Relaxed structures from a DFT study of interstitial H near the interface of HfO2/SiO2 on Si0.5Ge0.5(001) strained to Si

They can include metastable forms and reference structures, such as a clean host or a free molecule. Learned potentials proposed many of the starting structures, and made any amorphous part.

A periodic cell (Ge40H5Hf33O130Si82, charge +1), relaxed in r2SCAN:
290
Lattice="10.8885 0 0 0 10.8885 0 1.0953 -0.3708 38.3968" pbc="T T T"
O 2.842 2.739 -0.003
O 8.307 8.115 0.05
Si 9.456 9.263 0.146
Si 4.029 3.851 0.163
Si 1.964 7.044 0.245
Si 4.03 9.426 0.227
Si 1.59 1.731 0.264
Si 7.208 6.958 0.346
Si 7.48 1.799 0.427
Si 9.112 3.607 0.435
Si 0.196 8.096 1.441
Si 2.825 0.082 1.491
Si 5.639 2.738 1.541
Ge 5.595 8.213 1.53
Si 8.468 0.034 1.572
Si 3.02 5.477 1.578
Ge 0.067 2.785 1.672
Si 8.302 5.4 1.68
Si 4.245 1.369 2.908
Si 9.754 6.779 2.937
Ge 1.534 9.506 2.884
Ge 7.007 9.59 2.942
Ge 1.544 4.185 2.977
Ge 4.311 6.829 3.029
Ge 9.745 1.309 3.107
Ge 6.922 4.078 3.063
Si 5.574 0.013 4.342
Si 2.907 2.732 4.302
Si 8.376 8.158 4.293
Si 8.35 2.723 4.416
Si 0.162 5.479 4.407
Si 2.915 8.213 4.354
Ge 0.249 10.828 4.449
Ge 5.627 5.472 4.495
Ge 6.971 1.345 5.757
Ge 1.606 1.398 5.802
Ge 4.181 4.078 5.796
Si 9.713 4.086 5.789
Ge 1.563 6.835 5.757
Ge 7.058 6.864 5.822
Si 4.264 9.541 5.774
Ge 9.666 9.491 5.787
Si 2.944 0.009 7.19
Si 8.345 0.012 7.168
Ge 5.609 2.726 7.18
Si 11.05 2.721 7.183
Si 8.387 5.44 7.194
Si 2.893 5.49 7.19
Si 5.608 8.185 7.186
Ge 11.065 8.153 7.209
Ge 4.261 1.373 8.627
Si 9.688 1.353 8.562
Ge 1.547 4.102 8.567
Ge 6.99 4.103 8.598
Si 4.265 6.805 8.577
Ge 9.69 6.796 8.643
Ge 7.014 9.53 8.58
Ge 1.56 9.551 8.599
Ge 5.669 0.014 10.028
Si 10.995 -0.023 9.96
Si 8.336 2.689 9.963
Si 2.94 2.802 9.986
Si 5.588 5.445 9.988
Ge 11.075 5.431 10.05
Si 2.938 8.163 9.967
Si 8.351 8.19 10.029
Ge 1.543 1.363 11.229
Si 4.29 4.111 11.443
Ge 9.62 4.059 11.399
Ge 1.584 6.846 11.421
Ge 6.963 6.799 11.385
Ge 4.292 9.505 11.399
Si 9.68 9.534 11.439
Ge 7.029 1.381 11.488
Si 2.914 0.071 12.634
Ge 11.05 2.641 12.696
Si 2.965 5.505 12.818
Si 8.296 5.455 12.806
Si 11.052 8.183 12.799
Si 8.329 -0.058 12.903
Si 5.611 2.732 12.864
Ge 5.658 8.165 12.904
Ge 1.548 4.068 14.027
Ge 1.612 9.601 14.042
Si 4.234 1.295 14.139
Ge 9.75 1.276 14.235
Si 9.684 6.811 14.153
Ge 6.95 4.11 14.3
Ge 4.191 6.875 14.374
Ge 7.024 9.519 14.467
Si 10.883 5.216 15.345
Si 2.637 2.487 15.361
Si 0.539 0.186 15.514
Si 8.708 2.976 15.451
Si 3.261 8.791 15.538
Si 5.05 10.434 15.512
Si 5.833 5.766 15.631
Si 8.245 7.821 15.746
O 1.554 1.399 15.948
O 9.804 4.098 15.974
O 7.044 6.766 16.071
H 0.721 5.866 16.461
O 3.15 3.265 16.708
O 8.212 2.19 16.828
H 5.286 0.038 16.903
O 11.176 10.266 16.932
O 2.497 8.707 17.024
O 5.136 5.403 17.067
O 8.929 8.025 17.245
Si 1.267 9.356 17.874
Si 7.861 2.666 18.301
Si 2.717 3.334 18.255
O 6.683 3.719 18.275
O 1.225 4.046 18.404
O 9.997 5.851 18.366
Si 5.391 4.704 18.478
Si 9.781 7.484 18.51
O 11.239 8.178 18.516
O 9.515 3.233 18.832
O 2.662 1.858 18.872
H 10.035 2.42 19.035
O 3.965 4.097 18.971
Si 10.72 4.579 19.023
O 1.88 10.244 19.083
O 7.472 1.505 19.294
O 5.939 5.652 19.657
Si 2.026 0.765 19.864
O 9.017 7.752 19.939
O 11.398 1.355 20.182
O 6.674 10.089 20.313
Si 7.532 0.549 20.611
O 10.825 4.73 20.589
O 9.137 0.296 20.762
Si 6.438 5.219 21.149
O 2.864 0.614 21.221
O 7.892 4.541 21.318
Si 10.391 1.06 21.418
Si 9.225 8.018 21.539
Hf 6.02 8.814 21.664
O 5.345 4.179 21.781
O 6.451 6.684 21.858
O 10.414 8.968 21.875
O 7.081 1.249 21.974
O 3.297 5.766 21.986
O 10.04 2.452 22.234
Hf 9.741 4.498 22.205
O 4.17 8.239 22.162
O 9.342 6.603 22.384
O 7.903 8.615 22.378
O 2.905 3.156 22.501
Si 3.94 4.382 22.53
O 1.579 7.696 22.475
O 11.057 0.299 22.668
Si 3.049 7.197 22.689
O 5.411 10.301 22.91
Hf 3.174 1.053 23.137
Hf 0.723 9.235 23.446
O 11.337 4.839 23.473
O 2.608 9.963 23.608
Hf 7.626 6.692 23.688
Hf 6.605 0.87 23.884
O 4.935 1.98 23.923
O 1.612 1.833 24.056
O 6.522 5.05 24.139
O 3.881 4.628 24.181
Hf 10.465 1.551 24.329
O 8.439 1.995 24.33
O 8.906 4.883 24.254
O 3.392 7.236 24.362
O 5.917 7.661 24.355
Hf 1.887 3.848 24.509
Hf 4.458 9.227 24.472
O 11.504 7.836 24.984
Hf 10.473 6.044 25.085
O 8.79 7.478 25.128
O 10.672 10.605 25.062
O 6.245 10.174 25.228
Hf 7.53 3.625 25.342
Hf 5.081 5.951 25.31
O 3.738 0.353 25.373
O 11.033 3.102 25.588
O 1.427 5.495 25.798
O 6.617 1.695 25.876
Hf 4.578 2.216 26.067
O 2.752 3.022 26.222
O 5.622 4.032 26.235
Hf 2.198 7.334 26.347
O 3.753 8.792 26.365
O 6.745 6.285 26.636
O 3.803 6.045 26.83
O 9.831 6.002 26.947
O 8.632 9.785 26.853
Hf 6.842 -0.24 27.104
Hf 8.336 7.605 27.131
Hf 10.551 10.428 27.128
O 1.485 0.788 27.164
O 8.035 3.773 27.223
O 1.314 9.129 27.196
Hf 3.044 10.487 27.245
O 9.952 1.466 27.339
Hf 0.973 2.727 27.5
O 4.729 0.885 27.671
O 6.535 8.813 27.885
Hf 6.548 4.928 28.217
O 1.99 6.92 28.399
O 10.006 7.958 28.353
O 7.303 1.144 28.517
O 10.423 3.923 28.528
O 2.282 3.8 28.642
Hf 8.912 2.502 28.706
O 4.948 3.663 28.747
Hf 3.415 5.481 28.822
O 8.055 6.19 28.871
Hf 9.987 5.859 29.096
O 5.264 6.387 29.168
O 2.795 9.742 29.199
O 10.653 10.348 29.198
Hf 0.866 8.521 29.315
Hf 5.637 1.894 29.537
O 0.958 1.877 29.657
O 7.337 3.485 29.722
Hf 5.801 8.329 29.722
O 5.452 10.489 29.974
O 3.767 1.518 30.21
O 11.11 6.94 30.438
Hf 2.389 2.975 30.529
O 9.315 1.894 30.593
O 2.95 5.114 30.701
O 7.416 8.2 30.696
Hf 3.653 10.375 30.848
Hf 10.934 0.499 30.916
O 9.569 4.684 31.054
O 4.434 8.477 31.206
O 0.934 9.37 31.216
O 5.879 2.526 31.557
Hf 7.961 3.257 31.726
O 1.979 0.87 31.914
O 1.083 3.7 31.966
Si 10.605 4.514 32.277
Si 7.741 8.405 32.267
O 3.526 3.383 32.395
O 7.101 4.939 32.396
O 9.202 7.842 32.529
Hf 11.193 7.878 32.484
O 9.908 0.105 32.596
O 2.423 7.22 32.581
O 7.493 9.956 32.624
Si 4.86 2.609 32.838
Hf 2.544 5.192 32.788
O 7.827 1.708 32.937
O 11.263 5.821 32.947
O 3.237 9.844 33.009
O 6.525 7.597 33.08
Si 8.432 0.251 33.24
O 4.294 1.117 33.185
Si 2.777 0.483 33.307
O 4.748 5.95 33.26
Hf 4.082 7.958 33.291
O 9.779 3.587 33.363
Si 6.399 5.943 33.416
O 5.463 3.325 34.172
O 11.216 8.73 34.267
O 1.948 0.782 34.62
O 2.464 5.2 34.743
O 7.206 5.841 34.828
O 8.283 0.069 34.86
Si 10 3.434 35.033
O 3.439 7.614 35.139
O 11.525 2.88 35.372
O 3.504 2.543 35.638
O 8.799 2.514 35.56
O 9.668 4.919 35.559
O 9.278 7.469 35.568
Si 5.131 2.8 35.701
Si 10.775 8.141 35.699
O 6.21 1.566 35.825
Si 1.974 1.956 35.752
Si 8.514 6.055 35.784
Si 2.462 6.451 35.768
Si 7.823 1.244 35.871
O 11.843 6.978 36.046
O 10.836 9.213 36.947
O 5.463 3.792 36.953
O 1.883 1.252 37.207
O 2.883 5.876 37.229
O 7.911 5.951 37.287
O 8.158 0.782 37.371
H 5.732 9.603 37.381
H 10.679 3.651 37.495
O 4.003 7.937 38.206

A periodic cell (Ge40H5Hf33O130Si82, charge +1), relaxed in r2SCAN:
290
Lattice="10.8885 0 0 0 10.8885 0 1.0953 -0.3708 38.3968" pbc="T T T"
O 8.319 8.12 0.034
Si 9.467 9.267 0.145
Si 4.045 3.858 0.166
Si 4.04 9.432 0.232
Si 1.609 1.737 0.266
Si 7.221 6.961 0.335
Si 1.976 7.05 0.254
Si 7.494 1.804 0.433
Si 9.125 3.61 0.438
Si 0.205 8.102 1.445
Si 2.837 0.088 1.497
Si 5.651 2.742 1.545
Ge 5.608 8.215 1.527
Si 8.479 0.036 1.575
Si 3.033 5.482 1.583
Ge 0.081 2.788 1.673
Si 8.312 5.406 1.677
Si 4.256 1.376 2.914
Si 9.761 6.784 2.94
Ge 1.543 9.514 2.889
Ge 7.017 9.593 2.945
Ge 1.555 4.189 2.982
Ge 4.324 6.835 3.033
Ge 9.756 1.313 3.11
Ge 6.933 4.085 3.065
Si 5.584 0.017 4.346
Si 2.916 2.738 4.311
Si 8.384 8.163 4.3
Si 8.36 2.729 4.419
Si 0.17 5.484 4.411
Si 2.925 8.218 4.357
Ge 5.637 5.477 4.501
Ge 0.257 10.833 4.458
Ge 1.614 1.405 5.81
Ge 6.979 1.352 5.761
Ge 4.189 4.085 5.805
Si 9.721 4.092 5.794
Ge 1.571 6.841 5.761
Ge 7.066 6.87 5.831
Si 4.271 9.546 5.779
Ge 9.672 9.497 5.796
Si 2.951 0.014 7.197
Si 8.35 0.02 7.177
Ge 5.617 2.73 7.189
Si 11.056 2.727 7.191
Si 8.395 5.445 7.201
Si 2.898 5.497 7.199
Si 5.613 8.192 7.195
Ge 11.073 8.157 7.217
Ge 4.265 1.377 8.637
Si 9.693 1.361 8.573
Ge 1.552 4.108 8.577
Ge 6.999 4.108 8.606
Si 4.27 6.813 8.587
Ge 7.016 9.54 8.589
Ge 1.564 9.558 8.607
Ge 9.699 6.8 8.652
Ge 5.672 0.023 10.043
Si 11.001 -0.016 9.97
Si 8.342 2.697 9.979
Si 2.943 2.805 9.997
Si 5.594 5.449 9.994
Si 2.94 8.172 9.98
Si 8.357 8.198 10.031
Ge 11.078 5.432 10.065
Ge 1.541 1.373 11.245
Si 4.298 4.112 11.449
Ge 9.624 4.063 11.423
Ge 6.973 6.806 11.383
Ge 1.586 6.851 11.431
Ge 4.288 9.519 11.415
Si 9.681 9.543 11.446
Ge 7.031 1.393 11.506
Si 2.912 0.089 12.657
Ge 11.048 2.638 12.727
Si 2.972 5.503 12.819
Si 8.295 5.467 12.82
Si 11.043 8.184 12.806
Si 8.332 -0.05 12.916
Si 5.618 2.748 12.888
Ge 5.667 8.168 12.896
Ge 1.555 4.079 14.037
Ge 1.603 9.599 14.047
Si 4.235 1.315 14.168
Si 9.677 6.821 14.172
Ge 9.733 1.281 14.273
Ge 6.96 4.129 14.324
Ge 4.219 6.863 14.362
Ge 7.016 9.52 14.465
Si 2.629 2.502 15.392
Si 10.895 5.231 15.356
Si 0.535 0.181 15.531
Si 8.701 2.992 15.497
Si 3.274 8.766 15.496
Si 5.044 10.431 15.514
Si 5.835 5.772 15.675
Si 8.232 7.841 15.762
O 1.549 1.396 15.933
O 9.824 4.108 15.968
O 7.04 6.782 16.131
H 0.76 5.884 16.45
O 3.07 3.231 16.787
H 5.275 0.003 16.916
O 8.157 2.25 16.851
O 2.5 8.618 16.979
O 11.241 10.306 16.997
O 5.084 5.407 17.082
O 8.941 8.137 17.232
Si 1.331 9.313 17.853
Si 7.85 2.758 18.349
Si 2.547 3.373 18.305
O 6.463 3.58 18.293
O 9.976 5.935 18.259
O 1.037 4 18.392
Si 5.274 4.656 18.487
Si 9.781 7.528 18.486
O 11.244 8.234 18.555
O 9.231 3.485 18.856
O 2.498 1.91 19.013
O 3.797 4.165 18.998
Si 10.479 4.556 18.961
O 2.074 10.184 19.029
O 7.457 1.499 19.265
H 10.764 0.649 19.414
O 5.872 5.6 19.662
Si 2.113 0.645 19.89
O 9.013 7.793 19.922
O 11.288 0.879 20.203
O 6.531 10.101 20.277
O 10.731 4.907 20.507
Si 7.416 0.555 20.555
O 9.001 0.177 20.778
Si 6.358 5.207 21.159
O 2.782 0.57 21.316
O 7.82 4.598 21.429
Si 10.154 0.994 21.535
Si 9.223 8.046 21.518
Hf 5.975 8.793 21.629
O 5.276 4.15 21.796
O 7.003 1.256 21.941
O 9.953 2.532 21.869
O 6.351 6.683 21.858
O 10.412 9.008 21.863
O 3.24 5.735 22.027
Hf 9.743 4.504 22.113
O 4.122 8.233 22.239
O 7.862 8.616 22.328
O 9.344 6.642 22.384
O 1.526 7.672 22.526
O 2.844 3.122 22.579
Si 3.889 4.351 22.569
Si 2.994 7.167 22.722
O 10.737 0.355 22.876
O 5.392 10.272 22.894
Hf 3.099 1.043 23.254
O 11.302 4.797 23.478
Hf 11.544 9.223 23.495
Hf 7.615 6.644 23.632
O 2.529 9.951 23.632
Hf 6.583 0.847 23.843
O 4.914 1.959 23.924
O 1.485 1.797 24.117
O 6.497 5.018 24.135
O 3.855 4.593 24.22
O 8.495 1.966 24.293
O 8.886 4.881 24.256
O 3.365 7.197 24.39
O 5.907 7.625 24.371
Hf 4.44 9.171 24.428
Hf 1.832 3.827 24.536
Hf 10.425 1.443 24.744
O 11.488 7.796 25.004
Hf 10.462 6.014 25.08
O 8.763 7.434 25.107
O 6.17 10.167 25.206
O 10.733 10.416 25.182
Hf 7.542 3.611 25.303
Hf 5.078 5.927 25.314
O 3.667 0.38 25.35
O 11.039 3.167 25.709
O 6.633 1.678 25.829
O 1.432 5.485 25.798
Hf 4.593 2.215 26.052
O 2.759 2.986 26.245
O 5.64 4.012 26.254
Hf 2.201 7.314 26.346
O 3.745 8.798 26.337
O 6.745 6.256 26.644
O 3.813 6.037 26.849
O 8.536 9.753 26.767
O 9.858 6.015 26.973
O 9.86 1.355 27.115
Hf 8.313 7.595 27.096
Hf 6.762 10.615 27.076
O 1.42 0.757 27.166
O 8.061 3.746 27.19
O 1.35 9.097 27.214
Hf 10.467 10.225 27.201
Hf 3.006 10.484 27.213
O 4.735 0.861 27.64
Hf 1.045 2.706 27.557
O 6.502 8.779 27.874
Hf 6.576 4.897 28.209
O 10.031 8.147 28.205
O 2.012 6.913 28.424
O 7.295 1.095 28.488
O 10.42 3.851 28.521
Hf 8.913 2.404 28.614
O 2.323 3.815 28.659
O 4.977 3.652 28.768
Hf 3.454 5.497 28.839
O 8.092 6.189 28.865
Hf 10 5.787 29.066
O 5.309 6.365 29.185
O 2.806 9.749 29.188
O 10.682 10.39 29.237
Hf 0.901 8.519 29.315
Hf 5.658 1.868 29.535
O 1.011 1.885 29.656
O 7.396 3.441 29.674
Hf 5.826 8.316 29.728
O 5.469 10.481 29.972
O 3.792 1.509 30.204
O 11.048 6.958 30.373
O 9.344 1.862 30.53
Hf 2.44 2.983 30.545
O 2.966 5.119 30.715
O 7.458 8.215 30.68
Hf 3.665 10.362 30.84
Hf 10.971 0.52 30.935
O 9.618 4.653 31.034
O 4.44 8.462 31.192
O 0.98 9.357 31.217
O 5.914 2.523 31.54
Hf 8.005 3.245 31.683
O 2.026 0.867 31.917
O 1.121 3.676 31.982
Si 10.643 4.498 32.27
Si 7.772 8.402 32.256
O 3.574 3.385 32.392
O 7.13 4.924 32.361
O 9.229 7.835 32.528
Hf 11.217 7.879 32.488
O 9.941 0.107 32.602
O 2.448 7.219 32.586
O 7.524 9.95 32.624
Si 4.909 2.61 32.836
Hf 2.584 5.19 32.801
O 7.866 1.706 32.902
O 11.298 5.819 32.91
O 3.284 9.844 33.011
O 6.55 7.584 33.051
Si 8.459 0.251 33.237
O 4.342 1.12 33.189
O 4.777 5.94 33.249
Si 2.827 0.484 33.312
Hf 4.113 7.953 33.291
O 9.808 3.585 33.355
Si 6.432 5.928 33.391
O 5.504 3.331 34.169
O 11.235 8.735 34.259
O 1.988 0.782 34.617
O 2.484 5.202 34.75
O 7.244 5.833 34.799
O 8.299 0.08 34.854
Si 10.028 3.434 35.029
O 3.472 7.608 35.134
O 11.552 2.876 35.361
O 8.819 2.52 35.548
O 9.701 4.923 35.547
O 3.531 2.553 35.626
O 9.302 7.471 35.552
Si 2.004 1.959 35.75
Si 5.159 2.809 35.702
Si 10.794 8.148 35.697
O 6.233 1.572 35.824
Si 8.541 6.055 35.772
Si 2.487 6.455 35.775
Si 7.846 1.251 35.873
O 11.868 6.989 36.035
O 10.852 9.219 36.943
O 5.485 3.801 36.953
O 1.91 1.256 37.202
O 2.899 5.882 37.234
O 7.931 5.954 37.27
O 8.184 0.789 37.369
H 5.738 9.611 37.384
H 10.685 3.646 37.492
O 4.011 7.944 38.207
O 3.953 2.376 38.386

A periodic cell (Ge40H5Hf33O130Si82, charge -1), relaxed in r2SCAN:
290
Lattice="10.8885 0 0 0 10.8885 0 1.0953 -0.3708 38.3968" pbc="T T T"
O 2.873 2.734 0.019
O 8.338 8.109 0.066
Si 9.485 9.26 0.143
Si 4.057 3.851 0.164
Si 1.996 7.041 0.242
Si 4.066 9.423 0.232
Si 1.619 1.728 0.28
Si 7.51 1.796 0.429
Si 9.148 3.605 0.441
Si 7.236 6.954 0.354
Si 0.233 8.098 1.439
Si 2.863 0.08 1.498
Si 5.676 2.744 1.545
Ge 5.632 8.216 1.541
Si 8.506 0.034 1.574
Si 3.054 5.479 1.581
Ge 0.101 2.788 1.688
Si 8.339 5.399 1.684
Si 4.287 1.37 2.912
Si 9.795 6.779 2.939
Ge 1.574 9.502 2.888
Ge 1.586 4.186 2.988
Ge 4.348 6.827 3.034
Ge 7.05 9.592 2.95
Ge 9.781 1.305 3.116
Ge 6.962 4.077 3.069
Si 2.954 2.734 4.311
Si 8.423 8.161 4.299
Si 5.62 0.017 4.35
Si 8.391 2.724 4.424
Si 0.206 5.484 4.415
Si 2.957 8.213 4.361
Ge 5.671 5.474 4.499
Ge 0.294 10.827 4.454
Ge 7.016 1.349 5.769
Ge 1.654 1.396 5.806
Ge 4.232 4.08 5.805
Si 9.76 4.087 5.794
Ge 1.609 6.838 5.768
Ge 7.107 6.864 5.826
Si 4.31 9.541 5.778
Ge 9.716 9.491 5.795
Si 2.994 0.01 7.197
Si 8.399 0.018 7.175
Si 0.212 2.721 7.184
Ge 5.66 2.732 7.196
Si 8.437 5.443 7.2
Si 2.945 5.494 7.199
Ge 0.229 8.159 7.224
Si 5.659 8.189 7.189
Ge 4.309 1.374 8.637
Si 9.746 1.357 8.572
Ge 1.603 4.096 8.566
Ge 7.049 4.107 8.612
Si 4.322 6.81 8.585
Ge 7.068 9.534 8.578
Ge 1.615 9.556 8.615
Ge 9.745 6.795 8.651
Ge 5.729 0.02 10.027
Si 11.057 -0.011 9.978
Si 8.405 2.698 9.98
Si 2.987 2.8 10
Si 5.645 5.449 9.998
Ge 11.135 5.421 10.049
Si 3.001 8.17 9.981
Si 8.409 8.199 10.027
Ge 1.594 1.376 11.266
Si 4.346 4.107 11.448
Ge 9.701 4.057 11.423
Ge 1.649 6.829 11.413
Ge 7.028 6.811 11.382
Ge 4.354 9.525 11.409
Si 9.738 9.538 11.444
Ge 7.09 1.383 11.487
Si 2.986 0.09 12.66
Ge 11.112 2.644 12.763
Si 3.025 5.496 12.829
Si 8.374 5.477 12.799
Si 11.12 8.169 12.777
Si 8.39 -0.046 12.91
Si 5.677 2.734 12.865
Ge 5.728 8.179 12.897
Ge 1.677 9.573 14.01
Ge 1.633 4.073 14.085
Si 4.308 1.32 14.176
Si 9.765 6.823 14.155
Ge 9.784 1.271 14.284
Ge 7.039 4.119 14.261
Ge 4.27 6.878 14.353
Ge 7.085 9.528 14.469
Si 2.708 2.482 15.444
Si 10.945 5.226 15.374
Si 0.584 0.117 15.495
Si 8.733 2.983 15.498
Si 3.313 8.765 15.533
Si 5.103 10.424 15.519
Si 5.931 5.771 15.588
O 1.63 1.32 15.791
Si 8.336 7.852 15.753
O 9.852 4.109 15.943
O 7.139 6.78 16.003
H 0.773 5.894 16.48
O 8.111 2.272 16.819
H 5.353 0.008 16.91
O 3.119 3.151 16.855
O 11.261 10.157 16.869
O 5.246 5.414 17.002
O 2.554 8.621 16.995
O 8.98 8.073 17.248
Si 1.359 9.325 17.894
H 1.27 1.245 18.195
O 6.444 3.547 18.333
O 10.027 5.891 18.325
Si 7.849 2.736 18.353
Si 2.648 3.445 18.396
O 1.097 4.02 18.383
Si 5.348 4.733 18.453
Si 9.833 7.486 18.52
O 11.287 8.182 18.535
O 9.231 3.474 18.807
O 3.808 4.496 18.885
Si 10.524 4.478 18.977
O 2.03 10.179 19.072
O 7.5 1.462 19.254
O 2.925 2.212 19.376
Si 1.869 0.919 19.546
O 6.009 5.663 19.607
O 9.036 7.756 19.94
O 11.321 1.392 20.269
O 6.619 10.086 20.303
Si 7.483 0.56 20.583
O 10.726 4.718 20.553
O 9.049 0.236 20.883
O 2.648 0.579 21.112
Si 6.391 5.212 21.123
Si 10.325 1.052 21.428
O 7.824 4.539 21.398
Si 9.196 8 21.545
Hf 5.978 8.799 21.63
O 5.266 4.182 21.716
O 6.965 1.285 21.927
O 6.363 6.664 21.863
O 10.369 8.946 21.928
O 3.245 5.789 21.984
Hf 9.707 4.471 22.158
O 4.132 8.249 22.226
O 9.961 2.431 22.299
O 9.303 6.585 22.401
O 7.846 8.575 22.358
O 2.825 3.187 22.458
Si 3.879 4.391 22.49
O 1.536 7.705 22.509
O 10.968 0.28 22.708
Si 3.003 7.203 22.712
Hf 3.041 1.053 22.883
O 5.4 10.264 22.892
O 11.283 4.835 23.471
Hf 0.692 9.26 23.461
O 2.584 9.997 23.624
Hf 7.567 6.647 23.666
Hf 6.537 0.87 23.823
O 4.833 1.915 23.885
O 1.554 1.835 24.005
O 6.457 5.009 24.149
O 3.838 4.605 24.156
Hf 10.411 1.546 24.309
O 8.374 1.973 24.349
O 8.848 4.873 24.289
O 3.337 7.218 24.388
O 5.869 7.618 24.386
Hf 1.84 3.821 24.466
Hf 4.416 9.233 24.47
O 11.456 7.846 25.007
Hf 10.432 6.043 25.052
O 8.727 7.465 25.116
O 10.656 10.606 25.096
O 6.237 10.152 25.197
Hf 7.481 3.606 25.341
Hf 5.024 5.925 25.309
O 3.751 0.268 25.486
O 10.997 3.083 25.589
O 1.373 5.484 25.787
O 6.541 1.676 25.857
Hf 4.506 2.167 25.995
O 2.696 3.011 26.206
O 5.569 4.004 26.27
Hf 2.149 7.315 26.343
O 3.716 8.744 26.389
O 6.698 6.272 26.654
O 3.749 6.008 26.843
O 9.786 6.002 26.935
O 8.611 9.773 26.855
Hf 6.827 -0.236 27.054
Hf 8.299 7.588 27.103
Hf 10.534 10.417 27.127
O 1.473 0.774 27.219
O 7.99 3.75 27.235
O 1.287 9.118 27.227
Hf 3.037 10.458 27.272
O 9.936 1.454 27.361
Hf 0.948 2.717 27.465
O 4.688 0.933 27.716
O 6.496 8.831 27.881
Hf 6.506 4.916 28.213
O 1.926 6.886 28.409
O 9.973 7.945 28.356
O 7.272 1.136 28.502
O 10.394 3.913 28.529
O 2.248 3.782 28.647
Hf 8.881 2.494 28.699
O 4.901 3.7 28.826
Hf 3.383 5.47 28.821
O 8.024 6.164 28.879
Hf 9.958 5.855 29.066
O 5.222 6.405 29.174
O 2.78 9.687 29.241
O 10.623 10.331 29.221
Hf 11.722 8.505 29.318
Hf 5.595 1.884 29.506
O 0.925 1.869 29.706
O 7.302 3.463 29.729
Hf 5.782 8.332 29.711
O 5.421 10.478 29.993
O 3.739 1.499 30.245
Hf 2.37 2.965 30.524
O 11.059 6.931 30.456
O 9.27 1.867 30.602
O 2.901 5.114 30.715
O 7.396 8.199 30.701
Hf 10.905 0.486 30.921
Hf 3.63 10.357 30.866
O 9.544 4.645 31.076
O 4.438 8.465 31.238
O 0.91 9.351 31.234
O 5.862 2.496 31.569
Hf 7.931 3.229 31.711
O 1.957 0.837 31.949
O 1.071 3.675 31.989
Si 10.588 4.484 32.287
Si 7.72 8.402 32.268
O 3.516 3.377 32.405
O 7.097 4.92 32.415
Hf 11.169 7.853 32.469
O 9.89 0.098 32.622
O 2.405 7.203 32.594
O 9.178 7.843 32.552
O 7.469 9.951 32.642
Si 4.845 2.593 32.841
Hf 2.518 5.173 32.782
O 7.811 1.706 32.974
O 11.242 5.797 32.956
O 3.235 9.826 33.046
O 6.518 7.584 33.094
O 4.273 1.114 33.228
Si 8.414 0.245 33.252
Si 2.763 0.463 33.329
O 4.747 5.933 33.281
Hf 4.074 7.938 33.281
O 9.786 3.561 33.395
Si 6.396 5.931 33.424
O 5.455 3.31 34.18
O 11.22 8.703 34.27
O 1.947 0.763 34.656
O 2.454 5.187 34.753
O 7.208 5.833 34.843
O 8.271 0.054 34.879
Si 10.005 3.42 35.049
O 3.439 7.607 35.153
O 11.528 2.865 35.409
O 8.809 2.5 35.598
O 9.669 4.902 35.588
O 9.285 7.456 35.59
O 3.506 2.538 35.672
Si 5.133 2.793 35.705
Si 10.786 8.124 35.7
Si 1.979 1.944 35.773
Si 8.517 6.043 35.792
Si 2.468 6.44 35.767
Si 7.825 1.233 35.885
O 6.213 1.562 35.855
O 11.85 6.966 36.078
O 10.848 9.209 36.946
O 5.473 3.793 36.956
O 1.899 1.244 37.236
O 2.904 5.871 37.234
O 7.919 5.949 37.303
O 8.163 0.766 37.388
H 5.769 9.599 37.387
H 10.728 3.656 37.51
O 4.044 7.931 38.213
